Relaxed point defects in BaGa12O19 (P63mc)

Each is one defect in a periodic cell, named by the atoms that it adds and removes. Nearby atoms may have rearranged, and its site needn't be the most stable one. Unless it was free, the lattice is the bulk crystal's, which may come from another functional.

Cr in place of one Ga atom (Ba6CrGa71O114, charge +2, atomic moments summing to 0.9 μB), loosely relaxed in r2SCAN:
192
Lattice="8.7127 5.0303 0 0 10.0606 0 0 0 22.9997" pbc="T T T"
O 1.402 0.889 0.044
O 2.885 3.165 0.038
O 4.521 5.949 0.037
O 7.22 5.906 0.049
O 1.286 5.987 0.038
O 5.824 8.21 0.036
O 4.177 10.992 0.039
O 7.42 11.02 0.038
O 8.656 13.451 0.042
Ga 2.899 5.033 0.199
Cr 8.71 5.038 0.172
Ga 5.808 10.072 0.198
Ga 2.994 1.737 1.481
Ga 5.756 6.743 1.457
Ga 8.712 11.632 1.482
O 0.001 0.005 2.183
O 1.444 2.512 2.323
O 2.905 5.031 2.281
O 5.823 5.018 2.326
O 7.282 7.548 2.328
O 1.458 7.567 2.304
O 4.295 7.586 2.343
O 2.893 10.051 2.305
O 5.813 10.068 2.281
O 7.266 12.593 2.319
O 4.442 2.566 2.351
O 0.003 4.937 2.352
Ga 0.003 1.703 3.268
Ga 1.452 4.158 3.296
Ga 4.396 4.211 3.295
Ga 7.245 4.183 3.267
Ga 2.884 6.733 3.282
Ga 1.472 9.215 3.261
Ga 4.329 9.234 3.282
Ga 7.268 9.187 3.296
Ga 5.843 11.764 3.293
O 1.344 0.775 4.503
O 0.007 3.343 4.488
O 2.912 3.473 4.528
O 1.556 5.815 4.524
O 4.257 5.816 4.529
O 7.377 5.806 4.507
O 2.893 8.394 4.474
O 0.004 8.515 4.503
O 5.808 8.503 4.528
O 4.46 10.843 4.523
O 7.164 10.84 4.528
O 5.826 13.421 4.487
Ga 2.902 1.676 5.143
Ga 0.003 6.716 5.144
Ga 5.818 6.706 5.142
Ga 0.003 0.002 5.76
Ga 2.907 5.035 5.769
Ga 5.808 10.062 5.769
Ga 0.002 3.354 6.404
Ga 5.811 3.355 6.403
Ga 2.905 8.386 6.394
O 0.003 1.561 6.924
O 1.553 4.253 6.928
O 4.259 4.251 6.928
O 2.906 6.596 6.927
O 1.354 9.281 6.921
O 4.455 9.28 6.926
O 7.163 9.281 6.928
O 5.808 11.623 6.928
O 7.364 14.311 6.923
O 2.902 1.676 7.009
O 0.002 6.713 7.009
O 5.814 6.706 7.009
Ga 1.459 0.843 8.262
Ga 2.905 3.347 8.263
Ga 1.446 5.875 8.264
Ga 4.365 5.874 8.263
Ga 7.255 5.873 8.26
Ga 0 8.377 8.262
Ga 5.81 8.376 8.263
Ga 4.349 10.904 8.264
Ga 7.268 10.904 8.263
O 0.001 0.001 9.149
O 1.468 2.508 9.163
O 4.341 2.507 9.163
O 2.905 5.032 9.152
O 5.811 5.049 9.162
O 0.001 5.05 9.163
O 1.437 7.539 9.162
O 4.374 7.537 9.164
O 7.247 7.537 9.161
O 2.904 10.08 9.163
O 5.809 10.061 9.151
O 7.277 12.568 9.163
Ga 0.001 3.355 10.123
Ga 5.809 3.355 10.124
Ga 2.905 8.385 10.123
Ba 2.908 1.678 11.49
O 0.002 1.839 11.54
O 1.316 4.114 11.538
O 4.498 4.115 11.538
O 7.125 4.114 11.54
Ba 0.003 6.709 11.49
Ba 5.812 6.709 11.49
O 2.905 6.87 11.538
O 1.592 9.144 11.54
O 4.219 9.144 11.538
O 7.401 9.144 11.538
O 5.811 11.9 11.539
Ga 0.002 0.002 11.723
Ga 2.906 5.033 11.712
Ga 5.81 10.063 11.712
Ga 0.001 3.356 12.913
Ga 5.81 3.356 12.913
Ga 2.905 8.386 12.913
O 0.002 0.002 13.828
O 2.906 5.034 13.826
O 5.81 10.063 13.826
O 1.472 2.507 13.881
O 4.338 2.507 13.88
O 0.002 5.056 13.88
O 5.812 5.054 13.881
O 1.434 7.539 13.881
O 4.378 7.537 13.879
O 7.245 7.536 13.882
O 2.905 10.085 13.88
O 7.281 12.569 13.881
Ga 1.47 0.85 14.79
Ga 2.906 3.338 14.788
Ga 1.438 5.882 14.787
Ga 4.376 5.881 14.787
Ga 7.247 5.88 14.791
Ga 0.002 8.368 14.791
Ga 5.811 8.367 14.788
Ga 4.341 10.91 14.787
Ga 7.278 10.911 14.787
O 2.903 1.677 16.03
O 0.002 6.714 16.03
O 5.815 6.707 16.03
O 0.004 1.554 16.091
O 1.558 4.257 16.086
O 4.255 4.255 16.086
O 7.372 4.256 16.091
O 2.907 6.59 16.087
O 1.348 9.286 16.093
O 4.461 9.283 16.087
O 7.158 9.285 16.086
O 5.809 11.618 16.086
Ga 0.003 3.353 16.643
Ga 5.813 3.356 16.643
Ga 2.905 8.386 16.652
Ga 0.004 0.001 17.291
Ga 2.907 5.034 17.278
Ga 5.809 10.061 17.278
Ga 0.004 6.714 17.903
Ga 5.818 6.704 17.904
Ga 2.902 11.734 17.903
O 2.911 3.466 18.485
O 1.553 5.816 18.49
O 4.263 5.816 18.486
O 7.371 5.808 18.511
O 0.005 8.506 18.514
O 5.809 8.496 18.485
O 1.352 10.837 18.514
O 4.455 10.843 18.491
O 7.169 10.842 18.485
O 0.007 3.333 18.554
O 2.891 8.394 18.568
O 5.833 13.422 18.555
Ga 0.005 1.675 19.797
Ga 1.466 4.162 19.753
Ga 4.383 4.216 19.753
Ga 2.886 6.713 19.771
Ga 1.455 9.223 19.8
Ga 4.345 9.24 19.771
Ga 7.255 9.193 19.751
Ga 5.844 11.746 19.755
Ga 7.268 14.253 19.796
O 1.451 2.511 20.722
O 0.004 4.94 20.684
O 2.907 5.027 20.711
O 5.82 5.02 20.716
O 7.277 7.547 20.715
O 1.459 7.558 20.737
O 4.301 7.581 20.695
O 2.9 10.053 20.736
O 5.816 10.066 20.712
O 4.437 12.621 20.685
O 7.267 12.584 20.725
O 0.004 10.061 20.807
Ga 2.996 1.734 21.561
Ga 0.001 6.599 21.558
Ga 5.756 6.741 21.58
Ba 5.791 3.362 22.985
Ba 2.933 8.374 22.984
Ba 8.703 8.401 22.986

Cr in place of one Ga atom (Ba6CrGa71O114, charge -1, atomic moments summing to 1.9 μB), loosely relaxed in r2SCAN:
192
Lattice="8.7127 5.0303 0 0 10.0606 0 0 0 22.9997" pbc="T T T"
O 1.589 0.919 0.036
O 2.902 3.194 0.036
Ba 5.805 3.354 0.001
O 4.494 5.949 0.037
O 7.12 5.95 0.036
O 1.312 5.95 0.036
O 5.808 8.224 0.036
Ba 2.904 8.384 0.001
Ba 8.71 8.387 -0.001
O 4.215 10.98 0.037
O 7.398 10.981 0.036
O 8.711 13.255 0.037
Ga 2.903 5.031 0.207
Ga 8.712 5.031 0.207
Ga 5.807 10.061 0.207
Ga 2.903 1.678 1.412
Ga 5.807 6.708 1.412
Ga 8.712 11.738 1.412
O 2.903 5.031 2.31
O 8.711 5.031 2.31
O 5.807 10.062 2.31
O 1.428 2.529 2.359
O 4.378 2.529 2.36
O 5.807 5.005 2.36
O 1.474 7.56 2.36
O 4.333 7.559 2.36
O 7.282 7.56 2.36
O 2.903 10.035 2.36
O 8.711 10.035 2.36
O 7.236 12.59 2.359
Ga 1.434 4.183 3.283
Ga 4.371 4.184 3.283
Ga 7.243 4.183 3.283
Ga 2.903 6.727 3.283
Ga 8.712 6.727 3.283
Ga 1.467 9.214 3.283
Ga 4.339 9.214 3.283
Ga 7.276 9.214 3.283
Ga 5.807 11.757 3.283
O 5.807 3.355 4.507
O 2.903 8.385 4.507
O 8.711 8.385 4.507
O 1.345 0.779 4.561
O 2.903 3.476 4.561
O 1.556 5.809 4.562
O 4.25 5.809 4.561
O 7.365 5.809 4.562
O 5.807 8.507 4.561
O 4.46 10.839 4.561
O 7.154 10.839 4.561
O 8.711 13.536 4.561
Ga 2.903 1.678 5.148
Ga 5.807 6.708 5.148
Ga 8.711 11.738 5.148
Ga -0.001 0 5.775
Ga 2.904 5.031 5.775
Ga 5.807 10.061 5.775
Ga -0.001 3.354 6.399
Ga 5.808 3.354 6.399
Ga 2.904 8.384 6.4
O 0 1.563 6.962
O 2.902 1.678 7.04
O 1.551 4.249 6.963
O 7.36 4.248 6.961
O 4.257 4.251 6.962
O 2.905 6.593 6.962
O -0.001 6.705 7.04
O 5.81 6.708 7.04
O 1.352 9.279 6.961
O 4.454 9.281 6.962
O 7.161 9.28 6.962
O 5.807 11.623 6.962
Ga 1.457 0.841 8.271
Ga 2.904 3.348 8.271
Ga 1.446 5.873 8.271
Ga 4.362 5.873 8.273
Ga 7.254 5.871 8.271
Ga 5.807 8.378 8.271
Ga 4.349 10.903 8.273
Ga 7.265 10.904 8.271
Ga 8.712 13.407 8.273
O 0 0.001 9.178
O 1.472 2.503 9.188
O 4.337 2.505 9.186
O 2.904 5.03 9.18
O -0.001 5.054 9.187
O 5.808 5.053 9.186
O 1.432 7.535 9.186
O 4.375 7.535 9.186
O 7.239 7.534 9.187
O 2.903 10.082 9.186
O 5.808 10.061 9.18
O 7.279 12.565 9.187
Ga -0.001 3.354 10.117
Ga 5.807 3.355 10.128
Ga 2.903 8.384 10.128
Ba 2.905 1.678 11.49
O 1.319 4.116 11.532
O 4.496 4.113 11.538
O 7.121 4.113 11.538
Ba 0.001 6.705 11.493
Ba 5.808 6.707 11.493
O 2.903 6.868 11.537
O 8.712 6.86 11.533
O 1.59 9.141 11.538
O 4.217 9.142 11.538
O 7.393 9.145 11.531
O 5.809 11.899 11.538
Ga 2.909 5.034 11.727
Ga -0.001 10.055 11.729
Ga 5.802 10.065 11.723
Ga 5.808 3.355 12.909
Ga 2.903 8.384 12.909
Cr 8.712 8.384 12.861
O 2.905 5.032 13.801
O 5.805 10.063 13.8
O 8.712 15.089 13.802
O 1.477 2.501 13.861
O 4.332 2.503 13.858
O 5.807 5.058 13.86
O 1.428 7.533 13.86
O 4.378 7.533 13.859
O 7.233 7.531 13.86
O 2.903 10.088 13.858
O 8.712 10.091 13.86
O 7.283 12.564 13.859
Ga 1.468 0.851 14.783
Ga 2.901 3.334 14.783
Ga 1.432 5.878 14.783
Ga 4.373 5.88 14.786
Ga 7.243 5.881 14.783
Ga 5.809 8.365 14.783
Ga 4.338 10.91 14.785
Ga 7.277 10.908 14.782
Ga 8.712 13.395 14.786
O 2.903 1.678 16.007
O 5.807 6.708 16.007
O 8.711 11.738 16.007
O 1.559 4.256 16.056
O 4.25 4.255 16.057
O 7.366 4.252 16.057
O 2.905 6.585 16.057
O 8.711 6.583 16.057
O 1.345 9.282 16.057
O 4.46 9.286 16.056
O 7.151 9.285 16.056
O 5.805 11.616 16.056
Ga 5.807 3.354 16.648
Ga 2.904 8.384 16.648
Ga 8.712 8.385 16.637
Ga 2.904 5.032 17.275
Ga 8.712 5.03 17.274
Ga 5.806 10.062 17.275
Ga 2.904 1.677 17.902
Ga -0.001 6.707 17.902
Ga 5.808 6.708 17.902
O 1.352 0.781 18.458
O -0.001 3.354 18.531
O 5.807 3.354 18.537
O 2.904 3.469 18.459
O 1.551 5.812 18.459
O 4.256 5.812 18.46
O 7.359 5.811 18.459
O 2.904 8.384 18.537
O -0.001 8.499 18.459
O 5.807 8.5 18.459
O 4.455 10.842 18.46
O 7.16 10.842 18.459
Ga 0 1.684 19.768
Ga 1.446 4.189 19.769
Ga 4.361 4.189 19.772
Ga 7.255 4.189 19.771
Ga 2.904 6.713 19.772
Ga 1.458 9.219 19.771
Ga 4.351 9.219 19.772
Ga 7.266 9.219 19.769
Ga 5.808 11.744 19.772
O -0.001 0.001 20.682
O 1.431 2.527 20.684
O 4.375 2.526 20.684
O -0.001 5.008 20.682
O 2.903 5.03 20.684
O 5.808 5.008 20.685
O 1.471 7.557 20.685
O 4.336 7.557 20.685
O 7.279 7.557 20.682
O 2.904 10.038 20.685
O 5.808 10.061 20.684
O 7.24 12.588 20.685
Ga 2.904 1.677 21.627
Ga -0.001 6.707 21.627
Ga 5.808 6.708 21.627

One interstitial Na atom (Ba6Ga72NaO114, charge +1), loosely relaxed in r2SCAN:
193
Lattice="8.7127 5.0303 0 0 10.0606 0 0 0 22.9997" pbc="T T T"
Ga 8.703 5.035 0.046
Ga 5.817 10.065 0.055
Ga 2.904 5.068 0.245
Ga 2.904 1.707 1.162
Ga 5.818 6.717 1.352
Ga 8.702 11.748 1.352
O 1.46 7.571 2.249
O 4.348 7.571 2.25
O 5.809 5.006 2.304
O 8.702 5.041 2.259
O 2.904 5.09 2.264
O 7.304 7.573 2.297
O 8.711 10.036 2.304
O 5.819 10.071 2.26
O 7.216 12.603 2.296
O 1.539 2.511 2.444
O 4.269 2.511 2.445
O 2.904 10.263 2.405
Ga 7.248 4.191 3.241
Ga 1.444 9.19 3.218
Ga 4.364 9.19 3.219
Ga 7.273 9.221 3.242
Ga 1.419 4.282 3.283
Ga 4.389 4.282 3.283
Ga 8.663 6.717 3.267
Ga 2.904 6.809 3.267
Ga 5.858 11.749 3.268
Ga 2.904 1.77 3.793
O 2.903 8.445 4.27
O 1.31 0.805 4.476
O 5.809 3.369 4.46
O 2.904 3.565 4.467
O 1.555 5.848 4.549
O 4.252 5.849 4.549
O 7.337 5.823 4.547
O 8.712 8.399 4.46
O 5.826 8.514 4.533
O 4.498 10.865 4.477
O 7.183 10.853 4.547
O 8.694 13.544 4.533
Ga 0.019 6.738 5.169
Ga 5.787 6.738 5.168
Ga 2.904 5.03 5.765
Ga 8.7 5.027 5.757
Na 2.903 10.083 5.758
Ga 5.82 10.057 5.758
Ga 0.024 3.324 6.351
Ga 5.784 13.385 6.351
O 7.186 9.261 6.939
O 7.334 14.291 6.939
O 1.553 4.214 6.955
O 4.254 4.215 6.955
O 2.904 6.501 7.035
O 8.693 6.58 6.951
O 1.322 9.245 7.003
O 4.485 9.245 7.004
O 5.828 11.61 6.951
O 0.001 6.687 7.052
O 5.806 6.687 7.051
O 2.904 11.693 7.265
Ga 2.904 8.289 7.704
Ga 5.852 8.38 8.239
Ga 8.668 13.41 8.239
Ga 1.436 0.869 8.293
Ga 2.903 3.265 8.289
Ga 1.435 5.768 8.259
Ga 4.371 5.767 8.259
Ga 7.251 5.865 8.271
Ga 4.371 10.93 8.293
Ga 7.268 10.895 8.271
O 1.544 7.555 9.07
O 4.263 7.555 9.07
O 2.903 9.857 9.107
O 2.903 4.963 9.238
O 5.816 5.047 9.211
O 7.214 7.52 9.209
O 5.819 10.049 9.186
O 8.705 10.077 9.212
O 7.306 12.55 9.21
O 8.7 15.079 9.185
O 1.444 2.486 9.273
O 4.363 12.547 9.272
Ga 8.691 8.369 10.158
Ga 5.829 13.4 10.158
Ga 2.904 8.359 10.351
Ba 2.904 1.683 11.522
Ba 5.82 6.685 11.515
Ba 8.7 11.715 11.516
O 1.298 4.109 11.555
O 4.51 4.109 11.555
Ga 2.903 4.997 11.6
O 2.903 6.848 11.563
O 8.695 6.849 11.575
O 1.585 9.126 11.59
O 4.223 9.127 11.59
O 7.392 9.124 11.561
O 5.825 11.88 11.574
O 7.129 14.156 11.561
Ga 5.817 10.053 11.779
Ga 8.702 15.083 11.778
Ga 8.71 8.375 12.929
Ga 5.81 13.406 12.929
Ga 2.903 8.38 13.012
O 2.903 5.026 13.811
O 0.001 10.052 13.826
O 5.805 10.052 13.825
O 1.474 2.493 13.863
O 5.815 5.051 13.866
O 1.422 7.525 13.877
O 4.385 7.525 13.876
O 7.233 7.525 13.873
O 2.903 10.09 13.882
O 8.704 10.081 13.866
O 4.332 12.553 13.863
O 7.286 12.555 13.872
Ga 1.466 0.853 14.8
Ga 2.903 3.338 14.769
Ga 1.437 5.861 14.776
Ga 4.368 5.861 14.775
Ga 7.239 5.874 14.795
Ga 5.811 8.353 14.803
Ga 4.339 10.913 14.8
Ga 7.28 10.904 14.795
Ga 8.707 13.384 14.802
O 2.903 1.678 16.007
O 5.809 6.701 16.011
O 8.711 11.731 16.011
O 1.554 4.247 16.052
O 4.252 4.248 16.052
O 2.904 6.584 16.052
O 8.712 6.584 16.058
O 1.348 9.28 16.059
O 4.459 9.279 16.059
O 7.154 9.279 16.059
O 5.808 11.614 16.057
O 7.365 14.309 16.059
Ga 0.002 3.353 16.629
Ga 5.805 3.353 16.629
Ga 2.904 8.376 16.633
Ga 2.904 5.029 17.257
Ga 0 10.059 17.265
Ga 5.807 10.059 17.265
Ga 5.811 6.708 17.897
Ga 2.904 11.736 17.891
Ga 8.709 11.738 17.897
O 1.35 0.78 18.448
O 2.903 3.465 18.433
O 1.548 5.814 18.434
O 4.26 5.815 18.434
O 7.364 5.81 18.449
O 5.808 8.502 18.45
O 4.457 10.84 18.448
O 7.156 10.84 18.449
O 2.904 8.386 18.511
O 8.706 8.383 18.508
O -0.001 8.502 18.45
O 5.814 13.414 18.508
Ga 1.444 4.2 19.733
Ga 4.364 4.2 19.732
Ga 7.252 4.188 19.746
Ga 2.904 6.714 19.74
Ga 8.706 6.719 19.739
Ga 1.456 9.213 19.74
Ga 4.353 9.213 19.74
Ga 7.269 9.219 19.746
Ga 5.815 11.749 19.739
O 1.428 2.537 20.639
O 4.38 2.537 20.638
O -0.001 5.012 20.65
O 2.904 5.031 20.627
O 2.904 10.034 20.641
O 0.002 0.004 20.679
O 5.809 5.012 20.65
O 1.474 7.557 20.653
O 4.334 7.557 20.653
O 7.281 7.559 20.652
O 5.807 10.065 20.678
O 7.24 12.59 20.653
Ga 2.904 1.684 21.494
Ga 0.002 6.71 21.585
Ga 5.806 6.71 21.585
O 1.581 0.94 22.949
Ba 5.818 3.373 22.942
Ba 2.904 8.38 22.935
Ba 8.701 8.404 22.939
O 2.903 3.23 22.98
O 1.307 5.948 22.989
O 4.499 5.947 22.989
O 7.119 5.96 22.981
O 5.816 8.234 22.969
O 4.226 11.002 22.95
O 7.401 10.989 22.982
O 8.705 13.264 22.968

One interstitial Na atom (Ba6Ga72NaO114, charge -1), loosely relaxed in r2SCAN:
193
Lattice="8.7127 5.0303 0 0 10.0606 0 0 0 22.9997" pbc="T T T"
O 2.89 3.186 -0.001
O 1.308 5.941 0.008
O 4.483 5.947 -0.002
O 7.128 5.948 -0.002
O 0.01 8.217 0
O 5.806 8.212 0.01
O 1.59 10.97 0.009
O 4.213 10.957 0
O 7.398 10.956 0.001
Ga 2.899 5.021 0.189
Ga 5.805 10.047 0.206
Ga 8.712 15.082 0.191
Ga 0.014 6.688 1.384
Ga 5.806 6.719 1.383
Ga 2.882 11.717 1.383
O 2.879 5.034 2.246
O 5.804 10.028 2.25
O 0.017 10.065 2.246
O 1.421 2.521 2.335
O 5.806 5.009 2.262
O 1.475 7.551 2.337
O 4.326 7.554 2.335
O 7.285 7.553 2.336
O 2.899 10.02 2.336
O 8.712 10.02 2.336
O 4.365 12.575 2.261
O 7.244 12.576 2.262
Ga 4.346 4.189 3.159
Ga 5.805 11.722 3.161
Ga 7.264 14.25 3.16
Ga 1.43 4.172 3.275
Ga 2.9 6.72 3.274
Ga 8.711 6.72 3.274
Ga 1.468 9.203 3.274
Ga 4.332 9.201 3.276
Ga 7.279 9.202 3.275
O 5.803 13.41 4.224
O 0 3.343 4.49
O 2.92 3.469 4.519
O 1.565 5.792 4.549
O 4.256 5.786 4.519
O 7.355 5.785 4.522
O 2.898 8.374 4.49
O 5.806 8.51 4.542
O 1.334 10.823 4.546
O 4.467 10.846 4.516
O 7.145 10.844 4.514
O 8.693 13.53 4.521
Ga 5.806 6.703 5.145
Ga 2.901 11.729 5.143
Ga 8.712 11.729 5.143
Ga 2.924 5.011 5.759
Ga 5.808 10.072 5.754
Ga 8.695 15.073 5.759
Ga 5.817 13.409 5.993
Ga 0.007 3.342 6.389
Ga 2.901 8.372 6.389
O 4.303 4.214 6.903
O 5.812 11.675 6.881
O 7.322 14.278 6.91
O 1.574 4.234 6.978
O 2.921 6.569 6.978
O 8.699 6.569 6.979
O 1.335 9.264 6.976
O 4.453 9.285 6.955
O 7.168 9.284 6.953
O 0.006 6.697 7.069
O 5.81 6.697 7.071
O 2.902 11.728 7.07
Na 5.808 13.405 8.169
Ga 2.874 3.316 8.293
Ga 1.462 5.853 8.276
Ga 4.366 5.903 8.294
Ga 7.256 5.901 8.296
Ga 0.035 8.348 8.294
Ga 5.811 8.387 8.267
Ga 1.446 10.884 8.277
Ga 4.318 10.871 8.281
Ga 7.303 10.872 8.279
O 5.812 10.082 9.148
O 1.456 2.476 9.217
O 0.023 5.034 9.214
O 2.931 5.006 9.228
O 1.453 7.506 9.215
O 4.384 7.555 9.216
O 7.238 7.555 9.215
O 2.885 10.063 9.215
O 8.693 15.067 9.23
O 5.81 5.085 9.308
O 4.305 12.528 9.307
O 7.316 12.529 9.305
Ga 0.002 3.345 10.147
Ga 2.907 8.374 10.148
Ga 5.811 13.386 10.453
Ba 0.028 6.684 11.524
Ba 5.81 6.714 11.521
Ba 2.878 11.715 11.529
O 1.31 4.099 11.557
Ga 2.901 5.021 11.607
O 2.92 6.859 11.558
O 8.699 6.859 11.559
O 1.597 9.129 11.558
O 4.223 9.141 11.587
O 7.397 9.14 11.587
Ga 0.007 10.052 11.611
O 4.493 4.091 11.651
O 5.81 11.876 11.68
O 7.128 14.152 11.65
Ga 5.81 10.036 11.852
Ga 2.907 8.373 12.938
Ga 8.711 8.373 12.938
Ga 5.809 13.4 13.079
O 2.903 5.019 13.849
O 0.002 10.05 13.848
O 1.47 2.493 13.88
O 5.809 5.052 13.919
O 1.435 7.522 13.88
O 4.383 7.526 13.89
O 7.235 7.525 13.891
O 5.809 10.044 13.868
O 2.908 10.074 13.891
O 8.71 10.073 13.891
O 4.325 12.539 13.927
O 7.294 12.538 13.926
Ga 2.888 3.332 14.807
Ga 1.444 5.866 14.793
Ga 4.36 5.871 14.808
Ga 7.258 5.871 14.809
Ga 5.809 8.338 14.833
Ga 0.017 8.362 14.808
Ga 1.462 10.897 14.793
Ga 4.324 10.889 14.844
Ga 7.294 10.888 14.844
O 0.015 6.692 16.033
O 5.808 6.699 16.035
O 2.889 11.722 16.033
O 1.553 4.24 16.082
O 4.251 4.238 16.087
O 2.906 6.579 16.082
O 8.712 6.579 16.081
O 1.351 9.27 16.081
O 4.459 9.269 16.087
O 7.158 9.269 16.087
O 5.809 11.604 16.089
O 7.366 14.299 16.086
Ga 0.004 3.341 16.662
Ga 2.901 8.371 16.661
Ga 5.808 13.407 16.663
Ga 2.903 5.02 17.288
Ga 0.001 10.05 17.287
Ga 5.808 10.05 17.298
Ga 0.005 6.696 17.921
Ga 5.808 6.695 17.923
Ga 2.898 11.727 17.921
O 2.902 3.457 18.463
O 1.553 5.8 18.464
O 4.258 5.8 18.463
O 7.359 5.8 18.462
O 2.905 8.373 18.538
O 8.712 8.373 18.538
O 0.001 8.487 18.462
O 5.808 8.487 18.462
O 1.35 10.83 18.464
O 4.451 10.832 18.461
O 7.165 10.832 18.462
O 5.808 13.401 18.539
Ga 1.446 4.177 19.775
Ga 4.361 4.178 19.77
Ga 2.905 6.704 19.775
Ga 8.711 6.704 19.775
Ga 1.457 9.207 19.775
Ga 4.347 9.208 19.775
Ga 7.269 9.209 19.775
Ga 5.808 11.735 19.772
Ga 7.255 14.238 19.771
O 1.433 2.513 20.671
O 0.001 5.001 20.671
O 2.904 5.019 20.667
O 5.808 5 20.667
O 1.469 7.543 20.67
O 4.34 7.546 20.671
O 7.275 7.546 20.67
O 2.901 10.03 20.671
O 5.808 10.05 20.66
O 4.37 12.574 20.667
O 7.244 12.575 20.668
O 8.711 15.079 20.666
Ga 5.807 6.696 21.621
Ga 2.903 11.727 21.622
Ga 8.711 11.727 21.622
Ba 5.806 13.406 22.947
Ba 2.901 8.375 22.988
Ba 8.709 8.373 22.989

One interstitial Na atom (Ba6Ga72NaO114, atomic moments summing to 0.8 μB), loosely relaxed in r2SCAN:
193
Lattice="8.7127 5.0303 0 0 10.0606 0 0 0 22.9997" pbc="T T T"
O 2.891 3.184 0.004
O 1.311 5.939 0.012
O 4.486 5.946 0.004
O 7.129 5.947 0.004
O 0.012 8.214 0.005
O 5.808 8.21 0.013
O 1.591 10.967 0.013
O 4.213 10.956 0.004
O 7.402 10.955 0.005
Ga 2.903 5.019 0.156
Ga 0 10.049 0.158
Ga 5.808 10.047 0.167
Ga 0.017 6.684 1.38
Ga 5.808 6.718 1.38
Ga 2.884 11.714 1.38
O 1.428 2.515 2.348
O 0.002 4.99 2.346
O 2.879 5.032 2.262
O 5.807 5.01 2.27
O 1.473 7.545 2.348
O 4.331 7.549 2.347
O 7.284 7.548 2.347
O 2.9 10.02 2.346
O 5.807 10.022 2.259
O 0.022 10.062 2.262
O 4.365 12.571 2.269
O 7.249 12.571 2.269
Ga 4.348 4.186 3.151
Ga 5.807 11.718 3.15
Ga 7.266 14.246 3.151
Ga 0 1.687 3.27
Ga 1.433 4.169 3.271
Ga 2.902 6.717 3.27
Ga 1.469 9.199 3.271
Ga 4.335 9.2 3.27
Ga 7.28 9.2 3.27
O 5.806 13.406 4.23
O 0.003 3.341 4.498
O 2.923 3.461 4.526
O 4.262 5.784 4.525
O 7.352 5.784 4.527
O 2.899 8.371 4.498
O 4.466 10.845 4.518
O 7.149 10.844 4.517
O 8.692 13.521 4.526
O 1.568 5.789 4.559
O 5.808 8.51 4.551
O 1.334 10.818 4.558
Ga 0.001 6.693 5.131
Ga 5.807 6.705 5.131
Ga 2.901 11.724 5.131
Ga 2.93 5.005 5.758
Ga 5.808 10.08 5.753
Ga 8.688 15.066 5.758
Ga 5.811 13.412 5.994
Ga 0.005 3.341 6.389
Ga 2.901 8.372 6.39
O 4.317 4.209 6.887
O 4.448 9.29 6.949
O 7.17 9.29 6.948
O 5.809 11.693 6.863
O 7.302 14.27 6.889
O 1.575 4.227 6.971
O 2.922 6.569 6.97
O 8.695 6.569 6.97
O 1.331 9.257 6.969
O 0.001 6.693 7.054
O 5.809 6.708 7.053
O 2.904 11.723 7.054
Na 5.808 13.4 8.183
Ga 2.87 3.312 8.288
Ga 1.465 5.851 8.271
Ga 4.368 5.907 8.287
Ga 7.251 5.907 8.288
Ga 0.035 8.343 8.288
Ga 5.809 8.392 8.262
Ga 1.44 10.881 8.271
Ga 4.311 10.871 8.279
Ga 7.307 10.871 8.279
O 5.81 10.088 9.134
O 1.451 2.473 9.207
O 0.028 5.029 9.204
O 2.934 5.004 9.197
O 1.454 7.503 9.206
O 4.381 7.558 9.204
O 7.238 7.559 9.203
O 2.877 10.059 9.204
O 8.684 15.064 9.197
O 5.809 5.095 9.292
O 4.294 12.526 9.296
O 7.324 12.526 9.296
Ga 0.001 3.343 10.151
Ga 2.904 8.373 10.151
Ga 5.81 13.387 10.463
Ba 0.02 6.679 11.535
Ba 5.808 6.726 11.533
Ba 2.885 11.709 11.535
O 1.314 4.097 11.555
O 2.916 6.858 11.555
O 8.7 6.857 11.556
O 1.591 9.127 11.556
O 4.221 9.144 11.579
O 7.396 9.142 11.579
O 4.488 4.097 11.654
Ga 2.896 5.024 11.677
Ga 0.008 10.054 11.684
O 5.809 11.873 11.675
O 7.13 14.158 11.654
Ga 5.808 10.034 11.854
Ga 2.909 8.377 12.943
Ga 8.706 8.377 12.943
Ga 5.808 13.399 13.091
O 2.902 5.021 13.84
O 0.001 10.051 13.84
O 1.469 2.494 13.879
O 0 5.045 13.889
O 5.808 5.057 13.918
O 1.434 7.524 13.879
O 4.379 7.524 13.888
O 7.236 7.523 13.889
O 5.808 10.048 13.868
O 2.903 10.076 13.889
O 4.319 12.543 13.926
O 7.297 12.543 13.926
Ga 2.886 3.33 14.814
Ga 1.438 5.87 14.798
Ga 4.361 5.876 14.814
Ga 7.254 5.876 14.815
Ga 5.808 8.343 14.827
Ga 0.017 8.36 14.815
Ga 1.465 10.901 14.798
Ga 4.325 10.888 14.842
Ga 7.291 10.888 14.842
O 0.01 6.691 16.035
O 5.808 6.707 16.036
O 2.894 11.722 16.035
O 0.002 1.549 16.077
O 1.555 4.241 16.077
O 4.251 4.244 16.082
O 2.902 6.579 16.077
O 1.349 9.271 16.077
O 4.459 9.27 16.085
O 7.158 9.27 16.085
O 5.808 11.607 16.089
O 7.365 14.304 16.081
Ga 0.003 3.343 16.663
Ga 2.901 8.373 16.662
Ga 5.808 13.409 16.665
Ga 2.903 5.022 17.29
Ga 0 10.053 17.29
Ga 5.808 10.052 17.3
Ga 0.004 6.698 17.927
Ga 5.808 6.699 17.927
Ga 2.9 11.729 17.927
O 0 3.344 18.536
O 2.903 3.46 18.465
O 1.554 5.801 18.466
O 4.256 5.802 18.465
O 7.36 5.802 18.464
O 2.904 8.374 18.536
O 0.001 8.49 18.465
O 5.808 8.491 18.466
O 1.35 10.831 18.465
O 4.453 10.833 18.465
O 7.163 10.833 18.465
O 5.808 13.404 18.538
Ga 1.447 4.178 19.777
Ga 4.362 4.18 19.772
Ga 2.905 6.705 19.777
Ga 8.712 6.705 19.776
Ga 1.458 9.208 19.776
Ga 4.348 9.21 19.777
Ga 7.269 9.21 19.777
Ga 5.809 11.736 19.774
Ga 7.255 14.241 19.772
O 1.434 2.513 20.673
O 0.002 5.001 20.673
O 2.904 5.02 20.683
O 5.809 5.002 20.669
O 1.469 7.544 20.672
O 4.34 7.547 20.673
O 7.276 7.547 20.672
O 2.901 10.031 20.673
O 0 10.051 20.681
O 5.808 10.052 20.677
O 4.371 12.576 20.669
O 7.245 12.576 20.67
Ga -0.001 6.697 21.621
Ga 5.808 6.697 21.62
Ga 2.904 11.727 21.621
Ba -0.001 3.342 22.997
Ba 2.903 8.372 22.997
Ba 5.807 13.403 22.955
